Relaxed structures from a DFT study of the Σ29 (520)[001] symmetric tilt grain boundary in CsCl-type RhAl

They can include metastable forms and reference structures, such as a clean host or a free molecule. Learned potentials proposed many of the starting structures, and made any amorphous part.

One form of the boundary (48 Al and 48 Rh atoms), relaxed in r2SCAN:
96
Lattice="2.9785 0 0 0 16.0399 0 0 0 27.5616" pbc="T T T"
Rh 0 1.788 0.125
Al 1.489 13.112 0.383
Rh 0 8.429 0.735
Al 1.489 3.745 0.954
Rh 0 15.065 1.195
Al 1.489 10.349 1.613
Rh 0 5.692 1.835
Al 1.489 0.946 2.073
Rh 0 12.298 2.284
Al 1.489 7.663 2.693
Rh 0 2.91 2.848
Al 1.489 14.256 3.131
Rh 0 9.561 3.559
Al 1.489 4.837 3.749
Rh 0 0.158 4.022
Al 1.489 11.545 4.327
Rh 0 6.87 4.608
Al 1.489 2.03 4.759
Rh 0 13.506 4.917
Rh 0 3.876 5.682
Al 1.489 8.785 5.992
Rh 0 10.843 6.23
Al 1.489 15.436 6.171
Al 1.489 5.843 6.261
Al 1.489 2.549 7.497
Rh 0 13.718 7.464
Rh 0 7.153 7.762
Al 1.489 11.754 8.077
Rh 0 0.524 8.243
Al 1.489 5.202 8.771
Rh 0 9.859 8.959
Al 1.489 14.614 9.199
Rh 0 3.258 9.496
Al 1.489 7.972 9.712
Rh 0 12.627 10.103
Al 1.489 1.272 10.219
Rh 0 6.02 10.622
Al 1.489 10.665 10.82
Rh 0 15.395 11.149
Al 1.489 4.044 11.44
Rh 0 8.729 11.73
Al 1.489 13.431 11.976
Rh 0 2.096 12.237
Al 1.489 6.818 12.567
Rh 0 11.472 12.825
Al 1.489 0.158 13.059
Rh 0 4.884 13.364
Al 1.489 9.546 13.661
Rh 0 14.252 13.905
Al 1.489 2.928 14.163
Rh 0 7.611 14.516
Al 1.489 12.295 14.734
Rh 0 0.975 14.976
Al 1.489 5.691 15.394
Rh 0 10.348 15.615
Al 1.489 15.094 15.854
Rh 0 3.742 16.064
Al 1.489 8.377 16.474
Rh 0 13.129 16.629
Al 1.489 1.784 16.912
Rh 0 6.479 17.339
Al 1.489 11.203 17.53
Rh 0 15.882 17.802
Al 1.489 4.495 18.107
Rh 0 9.17 18.389
Al 1.489 14.01 18.54
Rh 0 2.534 18.697
Rh 0 12.164 19.463
Al 1.489 7.255 19.773
Al 1.489 0.604 19.951
Rh 0 5.197 20.011
Al 1.489 10.197 20.041
Rh 0 2.322 21.245
Al 1.489 13.491 21.278
Rh 0 8.887 21.543
Al 1.489 4.285 21.858
Rh 0 15.516 22.024
Al 1.489 10.838 22.552
Rh 0 6.181 22.74
Al 1.489 1.426 22.98
Rh 0 12.782 23.277
Al 1.489 8.068 23.492
Rh 0 3.413 23.884
Al 1.489 14.768 24
Rh 0 10.02 24.403
Al 1.489 5.375 24.601
Rh 0 0.645 24.93
Al 1.489 11.996 25.221
Rh 0 7.311 25.511
Al 1.489 2.609 25.756
Rh 0 13.944 26.018
Al 1.489 9.222 26.348
Rh 0 4.568 26.606
Al 1.489 15.882 26.84
Rh 0 11.156 27.145
Al 1.489 6.494 27.442

One form of the boundary (96 Al and 96 Rh atoms), relaxed in r2SCAN:
192
Lattice="5.9571 0 0 2.9785 16.0399 0 0 0 27.6034" pbc="T T T"
Al 2.979 9.389 0.138
Al 5.957 9.397 0.121
Rh 1.484 4.687 0.534
Rh 4.473 4.687 0.534
Al 2.979 16.027 0.735
Al 5.957 16.027 0.735
Rh 4.463 11.327 0.938
Rh 7.452 11.327 0.938
Al 2.979 6.619 1.349
Al 5.957 6.626 1.334
Rh 1.489 1.925 1.61
Rh 4.468 1.925 1.61
Al 2.979 13.278 1.798
Al 5.957 13.28 1.792
Rh 4.469 8.571 2.095
Rh 7.445 8.571 2.095
Al 2.979 3.871 2.459
Al 5.957 3.867 2.468
Rh 4.468 15.224 2.648
Rh 7.446 15.224 2.648
Al 2.979 10.525 2.923
Al 5.957 10.55 2.859
Rh 1.479 5.801 3.297
Rh 4.478 5.801 3.297
Al 2.979 1.104 3.582
Al 5.957 1.099 3.58
Rh 4.47 12.465 3.681
Rh 7.444 12.465 3.681
Al 2.979 7.743 4.06
Al 5.957 7.776 4.067
Rh 1.486 3.08 4.395
Rh 4.472 3.08 4.395
Al 2.979 14.414 4.584
Al 5.957 14.41 4.581
Rh 4.512 9.756 4.774
Rh 7.402 9.756 4.774
Al 2.979 4.976 5.285
Rh 1.492 0.311 5.527
Rh 4.465 0.311 5.527
Al 5.957 4.955 5.485
Al 2.979 11.675 5.727
Al 5.957 11.648 5.757
Rh 1.442 6.994 6.008
Rh 4.515 6.994 6.008
Al 5.957 2.234 6.282
Al 2.979 2.262 6.289
Al 2.979 8.959 6.431
Rh 4.47 13.601 6.361
Rh 7.444 13.601 6.361
Rh 1.478 3.99 7.579
Rh 4.479 3.99 7.579
Al 2.979 6.087 7.639
Al 5.957 8.617 7.622
Rh 4.458 10.735 7.637
Rh 7.456 10.735 7.637
Al 2.979 15.451 7.636
Al 5.957 15.461 7.636
Al 2.979 8.986 8.856
Rh 4.47 13.62 8.911
Rh 7.444 13.62 8.911
Al 2.979 2.31 8.977
Al 5.957 2.274 8.976
Rh 1.445 7.017 9.262
Rh 4.513 7.017 9.262
Al 2.979 11.695 9.545
Al 5.957 11.665 9.512
Rh 1.492 0.344 9.737
Rh 4.465 0.344 9.737
Al 5.957 4.972 9.748
Al 2.979 5.007 10.002
Rh 4.513 9.782 10.507
Rh 7.401 9.782 10.507
Al 2.979 14.446 10.685
Al 5.957 14.442 10.687
Rh 1.483 3.111 10.875
Rh 4.474 3.111 10.875
Al 2.979 7.767 11.217
Al 5.957 7.799 11.204
Rh 4.47 12.494 11.591
Rh 7.444 12.494 11.591
Al 2.979 1.135 11.686
Al 5.957 1.128 11.687
Rh 1.477 5.827 11.977
Rh 4.48 5.827 11.977
Al 2.979 10.553 12.353
Al 5.957 10.578 12.416
Rh 4.468 15.252 12.624
Rh 7.446 15.252 12.624
Al 2.979 3.895 12.813
Al 5.957 3.89 12.805
Rh 4.469 8.595 13.181
Rh 7.445 8.595 13.181
Al 2.979 13.305 13.473
Al 5.957 13.308 13.478
Rh 1.489 1.949 13.666
Rh 4.468 1.949 13.666
Al 2.979 6.643 13.923
Al 5.957 6.651 13.939
Rh 4.463 11.353 14.335
Rh 7.452 11.353 14.335
Al 2.979 0.013 14.537
Al 5.957 0.013 14.537
Rh 1.484 4.713 14.739
Rh 4.473 4.713 14.739
Al 2.979 9.414 15.136
Al 5.957 9.421 15.151
Rh 4.468 14.115 15.411
Rh 7.446 14.115 15.411
Al 2.979 2.76 15.594
Al 5.957 2.762 15.6
Rh 1.491 7.469 15.897
Rh 4.467 7.469 15.897
Al 2.979 12.173 16.269
Al 5.957 12.169 16.261
Rh 1.489 0.816 16.45
Rh 4.468 0.816 16.45
Al 2.979 5.49 16.661
Al 5.957 5.515 16.724
Rh 4.458 10.239 17.099
Rh 7.456 10.239 17.099
Al 2.979 14.941 17.382
Al 5.957 14.936 17.383
Rh 1.491 3.575 17.483
Rh 4.466 3.575 17.483
Al 2.979 8.264 17.868
Al 5.957 8.297 17.862
Rh 4.464 12.96 18.197
Rh 7.45 12.96 18.197
Al 2.979 1.63 18.383
Al 5.957 1.626 18.385
Rh 1.534 6.284 18.576
Rh 4.423 6.284 18.576
Al 5.957 11.064 19.086
Al 2.979 11.085 19.287
Rh 4.471 15.729 19.329
Rh 7.443 15.729 19.329
Al 5.957 4.365 19.529
Al 2.979 4.391 19.559
Rh 4.421 9.046 19.81
Rh 7.493 9.046 19.81
Al 2.979 13.806 20.084
Al 5.957 13.778 20.09
Rh 1.492 2.439 20.162
Rh 4.466 2.439 20.162
Al 5.957 7.081 20.233
Al 2.979 0.579 21.437
Al 5.957 0.589 21.437
Rh 1.479 5.305 21.439
Rh 4.478 5.305 21.439
Al 2.979 7.423 21.423
Al 5.957 9.953 21.44
Rh 4.457 12.05 21.381
Rh 7.457 12.05 21.381
Rh 1.492 2.42 22.713
Rh 4.465 2.42 22.713
Al 5.957 7.054 22.658
Al 5.957 13.73 22.779
Al 2.979 13.766 22.777
Rh 4.423 9.023 23.064
Rh 7.491 9.023 23.064
Al 5.957 4.345 23.347
Al 2.979 4.375 23.314
Al 2.979 11.068 23.549
Rh 4.471 15.696 23.538
Rh 7.443 15.696 23.538
Al 5.957 11.033 23.803
Rh 1.534 6.258 24.309
Rh 4.423 6.258 24.309
Al 2.979 1.598 24.489
Al 5.957 1.594 24.486
Rh 4.462 12.929 24.677
Rh 7.452 12.929 24.677
Al 2.979 8.241 25.005
Al 5.957 8.273 25.019
Rh 1.492 3.546 25.392
Rh 4.466 3.546 25.392
Al 2.979 14.912 25.489
Al 5.957 14.905 25.487
Rh 4.456 10.213 25.778
Rh 7.458 10.213 25.778
Al 2.979 5.462 26.218
Al 5.957 5.487 26.154
Rh 1.489 0.788 26.425
Rh 4.468 0.788 26.425
Al 2.979 12.149 26.607
Al 5.957 12.145 26.614
Rh 1.491 7.445 26.982
Rh 4.466 7.445 26.982
Al 2.979 2.732 27.28
Al 5.957 2.735 27.274
Rh 4.468 14.091 27.467
Rh 7.446 14.091 27.467

One form of the boundary (96 Al and 96 Rh atoms), relaxed in r2SCAN:
192
Lattice="5.9571 0 0 0 16.0399 0 0 0 27.6086" pbc="T T T"
Al 2.979 6.555 0.04
Al 0 6.548 0.062
Rh 1.49 1.846 0.313
Rh 4.467 1.846 0.313
Al 0 13.197 0.497
Al 2.979 13.195 0.5
Rh 1.482 8.497 0.827
Rh 4.475 8.497 0.827
Al 0 3.792 1.16
Al 2.979 3.794 1.17
Rh 1.489 15.139 1.35
Rh 4.468 15.139 1.35
Al 2.979 10.444 1.647
Al 0 10.463 1.594
Rh 1.495 5.726 2
Rh 4.462 5.726 2
Al 0 1.021 2.273
Al 2.979 1.012 2.27
Rh 1.488 12.381 2.393
Rh 4.469 12.381 2.393
Al 0 7.68 2.839
Al 2.979 7.687 2.753
Rh 1.494 2.991 3.083
Rh 4.464 2.991 3.083
Al 0 14.326 3.284
Al 2.979 14.329 3.286
Rh 1.45 9.673 3.53
Rh 4.507 9.673 3.53
Al 0 4.874 3.974
Al 2.979 4.914 4.128
Rh 1.486 0.226 4.215
Rh 4.471 0.226 4.215
Al 2.979 11.615 4.436
Al 0 11.602 4.454
Rh 1.491 6.902 4.713
Rh 4.466 6.902 4.713
Al 2.979 2.13 4.961
Al 0 2.154 4.979
Rh 1.488 13.544 5.071
Rh 4.469 13.544 5.071
Al 2.979 8.855 5.211
Rh 1.508 3.925 6.107
Rh 4.449 3.925 6.107
Al 0 8.7 6.104
Al 0 15.449 6.338
Al 2.979 15.442 6.339
Al 0 5.935 6.373
Rh 1.5 10.76 6.355
Rh 4.457 10.76 6.355
Al 2.979 9.077 7.604
Rh 1.487 13.67 7.624
Rh 4.471 13.67 7.624
Al 0 2.4 7.675
Al 2.979 2.354 7.663
Rh 1.48 7.092 7.943
Rh 4.477 7.092 7.943
Al 0 11.715 8.221
Al 2.979 11.754 8.267
Rh 1.486 0.415 8.432
Rh 4.471 0.415 8.432
Al 2.979 5.086 8.382
Al 0 5.1 8.813
Rh 1.446 9.858 9.247
Rh 4.511 9.858 9.247
Al 0 14.521 9.393
Al 2.979 14.524 9.39
Rh 1.503 3.195 9.577
Rh 4.454 3.195 9.577
Al 2.979 7.846 9.949
Al 0 7.856 9.852
Rh 1.486 12.574 10.304
Rh 4.471 12.574 10.304
Al 0 1.22 10.379
Al 2.979 1.206 10.384
Rh 1.505 5.913 10.704
Rh 4.452 5.913 10.704
Al 2.979 10.632 11.078
Al 0 10.656 11.138
Rh 1.489 15.333 11.331
Rh 4.468 15.333 11.331
Al 0 3.968 11.526
Al 2.979 3.973 11.515
Rh 1.483 8.666 11.902
Rh 4.474 8.666 11.902
Al 0 13.388 12.185
Al 2.979 13.385 12.179
Rh 1.49 2.028 12.372
Rh 4.467 2.028 12.372
Al 0 6.721 12.637
Al 2.979 6.734 12.676
Rh 1.494 11.431 13.048
Rh 4.463 11.431 13.048
Al 0 0.095 13.24
Al 2.979 0.094 13.24
Rh 1.493 4.794 13.459
Rh 4.464 4.794 13.459
Al 2.979 9.485 13.844
Al 0 9.492 13.866
Rh 1.49 14.194 14.118
Rh 4.467 14.194 14.118
Al 0 2.843 14.301
Al 2.979 2.845 14.305
Rh 1.482 7.543 14.631
Rh 4.475 7.543 14.631
Al 0 12.248 14.964
Al 2.979 12.246 14.974
Rh 1.489 0.901 15.154
Rh 4.468 0.901 15.154
Al 0 5.577 15.398
Al 2.979 5.596 15.451
Rh 1.495 10.314 15.805
Rh 4.462 10.314 15.805
Al 0 15.019 16.077
Al 2.979 15.028 16.074
Rh 1.488 3.659 16.197
Rh 4.469 3.659 16.197
Al 0 8.359 16.643
Al 2.979 8.353 16.558
Rh 1.494 13.049 16.887
Rh 4.464 13.049 16.887
Al 0 1.714 17.088
Al 2.979 1.711 17.09
Rh 1.45 6.367 17.334
Rh 4.507 6.367 17.334
Al 0 11.166 17.778
Al 2.979 11.126 17.932
Rh 1.486 15.814 18.019
Rh 4.471 15.814 18.019
Al 2.979 4.425 18.24
Al 0 4.438 18.258
Rh 1.491 9.138 18.517
Rh 4.466 9.138 18.517
Al 0 13.886 18.784
Al 2.979 13.91 18.766
Rh 1.488 2.496 18.876
Rh 4.469 2.496 18.876
Al 2.979 7.185 19.015
Al 0 7.339 19.908
Rh 1.508 12.115 19.912
Rh 4.449 12.115 19.912
Al 0 0.591 20.142
Al 2.979 0.598 20.143
Rh 1.5 5.28 20.159
Rh 4.457 5.28 20.159
Al 0 10.105 20.178
Rh 1.487 2.37 21.428
Rh 4.471 2.37 21.428
Al 2.979 6.963 21.408
Al 0 13.64 21.479
Al 2.979 13.686 21.468
Rh 1.48 8.948 21.747
Rh 4.477 8.948 21.747
Al 0 4.325 22.025
Al 2.979 4.286 22.071
Al 2.979 10.954 22.187
Rh 1.486 15.625 22.236
Rh 4.471 15.625 22.236
Al 0 10.94 22.617
Rh 1.446 6.182 23.051
Rh 4.511 6.182 23.051
Al 0 1.519 23.197
Al 2.979 1.516 23.194
Rh 1.503 12.845 23.381
Rh 4.454 12.845 23.381
Al 0 8.184 23.656
Al 2.979 8.194 23.753
Rh 1.486 3.466 24.108
Rh 4.471 3.466 24.108
Al 0 14.82 24.183
Al 2.979 14.834 24.188
Rh 1.505 10.127 24.508
Rh 4.452 10.127 24.508
Al 0 5.384 24.943
Al 2.979 5.408 24.882
Rh 1.489 0.707 25.135
Rh 4.468 0.707 25.135
Al 0 12.072 25.33
Al 2.979 12.067 25.319
Rh 1.483 7.373 25.707
Rh 4.474 7.373 25.707
Al 0 2.652 25.989
Al 2.979 2.655 25.983
Rh 1.49 14.011 26.177
Rh 4.467 14.011 26.177
Al 0 9.319 26.442
Al 2.979 9.306 26.481
Rh 1.494 4.609 26.852
Rh 4.463 4.609 26.852
Al 0 15.945 27.044
Al 2.979 15.946 27.044
Rh 1.493 11.246 27.264
Rh 4.464 11.246 27.264

One form of the boundary (48 Al and 48 Rh atoms), relaxed in r2SCAN:
96
Lattice="2.9785 0 0 0 16.0399 0 0 0 27.7049" pbc="T T T"
Al 0.745 4.447 0.26
Rh 2.234 15.806 0.387
Al 0.745 11.118 0.557
Rh 2.234 6.4 1.01
Al 0.745 1.71 1.318
Rh 2.234 13.049 1.365
Al 0.745 8.357 1.762
Rh 2.234 3.64 2.186
Al 0.745 15.015 2.297
Rh 2.234 10.308 2.507
Al 0.745 5.567 3.03
Rh 2.234 0.908 3.214
Al 0.745 12.281 3.313
Rh 2.234 7.532 3.673
Rh 2.234 14.224 4.155
Al 0.745 2.825 4.251
Al 0.745 9.541 4.499
Rh 2.234 4.792 5
Al 0.745 0.095 5.175
Rh 2.234 11.538 5.182
Al 0.745 6.701 5.754
Rh 2.234 1.956 6.098
Al 0.745 13.428 6.115
Rh 2.234 8.621 6.271
Al 2.234 4.288 7.536
Al 2.234 11.03 7.531
Rh 0.745 15.666 7.609
Rh 0.745 9.213 8.471
Al 2.234 13.866 8.531
Rh 0.745 2.438 8.561
Al 2.234 7.188 8.732
Al 2.234 0.55 9.417
Rh 0.745 11.971 9.411
Rh 0.745 5.278 9.567
Al 2.234 9.999 10.277
Al 2.234 3.305 10.43
Rh 0.745 14.664 10.469
Rh 0.745 7.975 10.976
Al 2.234 12.733 11.318
Rh 0.745 1.368 11.411
Al 2.234 6.034 11.602
Rh 0.745 10.777 12.177
Al 2.234 15.487 12.328
Rh 0.745 4.119 12.435
Al 2.234 8.796 12.9
Rh 0.745 13.529 13.242
Al 2.234 2.181 13.309
Rh 0.745 6.852 13.648
Al 2.234 11.593 14.112
Rh 0.745 0.234 14.239
Al 2.234 4.922 14.41
Rh 0.745 9.64 14.862
Rh 0.745 2.99 15.217
Al 2.234 14.33 15.171
Al 2.234 7.683 15.614
Rh 0.745 12.4 16.039
Al 2.234 1.025 16.149
Rh 0.745 5.732 16.359
Al 2.234 10.473 16.882
Rh 0.745 15.132 17.066
Al 2.234 3.759 17.165
Rh 0.745 8.508 17.526
Rh 0.745 1.816 18.007
Al 2.234 13.215 18.103
Al 2.234 6.499 18.351
Rh 0.745 11.248 18.853
Rh 0.745 4.502 19.034
Al 2.234 15.945 19.028
Al 2.234 9.339 19.606
Al 2.234 2.612 19.967
Rh 0.745 14.084 19.951
Rh 0.745 7.419 20.123
Al 0.745 5.01 21.383
Al 0.745 11.752 21.388
Rh 2.234 0.374 21.461
Rh 2.234 6.827 22.323
Al 0.745 2.174 22.383
Rh 2.234 13.602 22.413
Al 0.745 8.852 22.585
Rh 2.234 4.068 23.263
Al 0.745 15.49 23.27
Rh 2.234 10.762 23.419
Al 0.745 6.041 24.129
Rh 2.234 1.375 24.322
Al 0.745 12.735 24.282
Rh 2.234 8.065 24.828
Al 0.745 3.307 25.171
Rh 2.234 14.672 25.264
Al 0.745 10.006 25.454
Rh 2.234 5.263 26.029
Al 0.745 0.553 26.18
Rh 2.234 11.921 26.287
Al 0.745 7.244 26.753
Rh 2.234 2.511 27.095
Al 0.745 13.859 27.161
Rh 2.234 9.188 27.5

One form of the boundary (48 Al and 48 Rh atoms), relaxed in r2SCAN:
96
Lattice="2.9785 0 0 0 16.0399 0 0 0 27.8288" pbc="T T T"
Al 1.489 4.657 0.236
Rh 0 0 0.408
Al 1.489 11.383 0.58
Rh 0 6.604 1.001
Al 1.489 1.925 1.333
Rh 0 13.317 1.453
Al 1.489 8.586 1.731
Rh 0 3.865 2.179
Al 1.489 15.269 2.348
Rh 0 10.565 2.5
Al 1.489 5.771 3.045
Rh 0 1.132 3.259
Al 1.489 12.513 3.394
Rh 0 7.745 3.612
Al 1.489 3.077 4.193
Rh 0 14.489 4.263
Al 1.489 9.762 4.385
Rh 0 5.041 5.092
Rh 0 11.707 5.302
Al 1.489 0.357 5.39
Al 1.489 7 5.687
Rh 0 2.294 6.032
Rh 0 8.961 6.122
Al 1.489 13.608 6.06
Al 1.489 4.127 7.366
Al 1.489 10.806 7.366
Rh 0 15.33 7.366
Rh 0 8.961 8.609
Rh 0 2.294 8.699
Al 1.489 13.608 8.671
Al 1.489 7 9.044
Al 1.489 0.357 9.341
Rh 0 11.707 9.43
Rh 0 5.041 9.639
Al 1.489 9.762 10.346
Al 1.489 3.077 10.539
Rh 0 14.489 10.468
Rh 0 7.745 11.119
Al 1.489 12.513 11.337
Rh 0 1.132 11.472
Al 1.489 5.771 11.686
Rh 0 10.565 12.231
Al 1.489 15.269 12.383
Rh 0 3.865 12.553
Al 1.489 8.586 13.001
Rh 0 13.317 13.278
Al 1.489 1.925 13.398
Rh 0 6.604 13.73
Al 1.489 11.383 14.151
Rh 0 0 14.323
Al 1.489 4.657 14.495
Rh 0 9.436 14.916
Al 1.489 14.115 15.248
Rh 0 2.723 15.367
Al 1.489 7.454 15.645
Rh 0 12.175 16.093
Al 1.489 0.771 16.262
Rh 0 5.475 16.415
Al 1.489 10.269 16.96
Rh 0 14.908 17.173
Al 1.489 3.527 17.308
Rh 0 8.295 17.527
Al 1.489 12.963 18.107
Rh 0 1.551 18.177
Al 1.489 6.277 18.299
Rh 0 10.999 19.007
Rh 0 4.333 19.216
Al 1.489 15.683 19.304
Al 1.489 9.04 19.601
Rh 0 13.746 19.946
Al 1.489 2.431 19.975
Rh 0 7.079 20.036
Rh 0 0.71 21.28
Al 1.489 5.234 21.28
Al 1.489 11.913 21.28
Rh 0 7.079 22.524
Al 1.489 2.431 22.585
Rh 0 13.746 22.613
Al 1.489 9.04 22.958
Rh 0 4.333 23.344
Al 1.489 15.683 23.256
Rh 0 10.999 23.553
Al 1.489 6.277 24.26
Rh 0 1.551 24.383
Al 1.489 12.963 24.453
Rh 0 8.295 25.033
Al 1.489 3.527 25.252
Rh 0 14.908 25.387
Al 1.489 10.269 25.6
Rh 0 5.475 26.145
Al 1.489 0.771 26.298
Rh 0 12.175 26.467
Al 1.489 7.454 26.915
Rh 0 2.723 27.193
Al 1.489 14.115 27.312
Rh 0 9.436 27.644

The cleaved cell (48 Al and 48 Rh atoms), relaxed in r2SCAN:
96
Lattice="2.9785 0 0 0 16.0399 0 0 0 40.5616" pbc="T T F"
Rh 0.001 13.619 7.052
Al 1.49 2.207 7.259
Rh 0.001 7.107 7.586
Al 1.49 11.745 7.678
Rh 0.001 0.446 8.012
Al 1.49 5.255 8.188
Rh 0.001 9.916 8.574
Al 1.49 14.538 8.762
Rh 0.001 3.296 8.98
Al 1.49 7.982 9.325
Rh 0.001 12.619 9.706
Al 1.49 1.267 9.868
Rh 0.001 5.99 10.217
Al 1.49 10.656 10.431
Rh 0.001 15.375 10.75
Al 1.49 4.068 10.978
Rh 0.001 8.719 11.35
Al 1.49 13.43 11.568
Rh 0.001 2.123 11.789
Al 1.49 6.799 12.136
Rh 0.001 11.474 12.416
Al 1.49 0.161 12.636
Rh 0.001 4.876 12.947
Al 1.49 9.539 13.262
Rh 0.001 14.258 13.497
Al 1.49 2.94 13.741
Rh 0.001 7.599 14.11
Al 1.49 12.297 14.323
Rh 0.001 0.984 14.544
Al 1.49 5.688 14.976
Rh 0.001 10.351 15.203
Al 1.49 15.101 15.438
Rh 0.001 3.742 15.648
Al 1.49 8.372 16.058
Rh 0.001 13.134 16.215
Al 1.49 1.788 16.491
Rh 0.001 6.477 16.93
Al 1.49 11.207 17.117
Rh 0.001 15.887 17.385
Al 1.49 4.496 17.693
Rh 0.001 9.172 17.97
Al 1.49 14.014 18.123
Rh 0.001 2.535 18.279
Rh 0.001 12.171 19.054
Al 1.49 7.257 19.363
Al 1.49 0.611 19.54
Rh 0.001 5.197 19.596
Al 1.49 10.201 19.62
Rh 0.001 2.33 20.831
Al 1.49 13.515 20.864
Rh 0.001 8.9 21.124
Al 1.49 4.295 21.444
Rh 0.001 15.537 21.618
Al 1.49 10.866 22.122
Rh 0.001 6.194 22.319
Al 1.49 1.445 22.575
Rh 0.001 12.811 22.866
Al 1.49 8.087 23.066
Rh 0.001 3.425 23.472
Al 1.49 14.794 23.599
Rh 0.001 10.05 23.977
Al 1.49 5.388 24.179
Rh 0.001 0.665 24.537
Al 1.49 12.033 24.796
Rh 0.001 7.327 25.076
Al 1.49 2.625 25.35
Rh 0.001 13.979 25.635
Al 1.49 9.245 25.903
Rh 0.001 4.576 26.189
Al 1.49 15.905 26.462
Rh 0.001 11.199 26.717
Al 1.49 6.505 26.997
Rh 0.001 1.807 27.298
Al 1.49 13.154 27.552
Rh 0.001 8.442 27.837
Al 1.49 3.752 28.119
Rh 0.001 15.1 28.416
Al 1.49 10.388 28.666
Rh 0.001 5.705 28.958
Al 1.49 0.998 29.254
Rh 0.001 12.324 29.461
Al 1.49 7.644 29.8
Rh 0.001 2.93 30.036
Al 1.49 14.257 30.344
Rh 0.001 9.57 30.56
Al 1.49 4.886 30.876
Rh 0.001 0.236 31.227
Al 1.49 11.526 31.457
Rh 0.001 6.903 31.784
Al 1.49 2.138 32.104
Rh 0.001 13.459 32.202
Al 1.49 8.839 32.613
Rh 0.001 4.061 32.71
Al 1.49 15.202 32.967
Rh 0.001 10.683 33.202
Al 1.49 5.809 33.51

The cleaved cell (48 Al and 48 Rh atoms), relaxed in r2SCAN:
96
Lattice="2.9785 0 0 0 16.0399 0 0 0 40.5616" pbc="T T F"
Al 1.49 2.144 6.501
Rh 0.001 7.063 6.824
Rh 0.001 0.389 7.308
Al 1.49 5.226 7.425
Rh 0.001 9.875 7.914
Al 1.49 14.443 7.919
Rh 0.001 3.285 8.212
Al 1.49 7.998 8.553
Rh 0.001 12.647 8.883
Al 1.49 1.258 9.124
Rh 0.001 5.994 9.448
Al 1.49 10.717 9.65
Rh 0.001 15.372 9.973
Al 1.49 4.067 10.205
Rh 0.001 8.731 10.58
Al 1.49 13.403 10.734
Rh 0.001 2.122 11.023
Al 1.49 6.809 11.357
Rh 0.001 11.459 11.669
Al 1.49 0.139 11.849
Rh 0.001 4.878 12.172
Al 1.49 9.54 12.489
Rh 0.001 14.24 12.698
Al 1.49 2.935 12.963
Rh 0.001 7.601 13.33
Al 1.49 12.291 13.547
Rh 0.001 0.974 13.764
Al 1.49 5.685 14.195
Rh 0.001 10.335 14.449
Al 1.49 15.083 14.64
Rh 0.001 3.733 14.868
Al 1.49 8.365 15.289
Rh 0.001 13.126 15.435
Al 1.49 1.776 15.708
Rh 0.001 6.465 16.148
Al 1.49 11.195 16.344
Rh 0.001 15.876 16.597
Al 1.49 4.485 16.912
Rh 0.001 9.149 17.213
Al 1.49 14.005 17.339
Rh 0.001 2.523 17.499
Rh 0.001 12.163 18.272
Al 1.49 7.246 18.597
Al 1.49 0.594 18.751
Rh 0.001 5.185 18.815
Al 1.49 10.195 18.851
Rh 0.001 2.311 20.049
Al 1.49 13.488 20.083
Rh 0.001 8.888 20.357
Al 1.49 4.276 20.661
Rh 0.001 15.514 20.835
Al 1.49 10.845 21.357
Rh 0.001 6.174 21.537
Al 1.49 1.421 21.791
Rh 0.001 12.79 22.094
Al 1.49 8.066 22.293
Rh 0.001 3.403 22.691
Al 1.49 14.772 22.816
Rh 0.001 10.029 23.214
Al 1.49 5.366 23.398
Rh 0.001 0.644 23.754
Al 1.49 12.012 24.025
Rh 0.001 7.304 24.301
Al 1.49 2.602 24.571
Rh 0.001 13.957 24.854
Al 1.49 9.222 25.136
Rh 0.001 4.553 25.411
Al 1.49 15.887 25.672
Rh 0.001 11.18 25.955
Al 1.49 6.48 26.222
Rh 0.001 1.784 26.52
Al 1.49 13.134 26.775
Rh 0.001 8.415 27.065
Al 1.49 3.726 27.342
Rh 0.001 15.082 27.618
Al 1.49 10.365 27.899
Rh 0.001 5.676 28.183
Al 1.49 0.97 28.483
Rh 0.001 12.317 28.702
Al 1.49 7.615 29.029
Rh 0.001 2.898 29.262
Al 1.49 14.279 29.551
Rh 0.001 9.54 29.797
Al 1.49 4.855 30.103
Rh 0.001 0.193 30.459
Al 1.49 11.486 30.651
Rh 0.001 6.875 31.011
Al 1.49 2.103 31.325
Rh 0.001 13.445 31.399
Rh 0.001 4.028 31.935
Al 1.49 8.79 31.895
Al 1.49 15.311 32.361
Rh 0.001 10.712 32.482
Al 1.49 5.776 32.738
Al 1.49 12.504 33.405
Rh 0.001 14.352 34.061
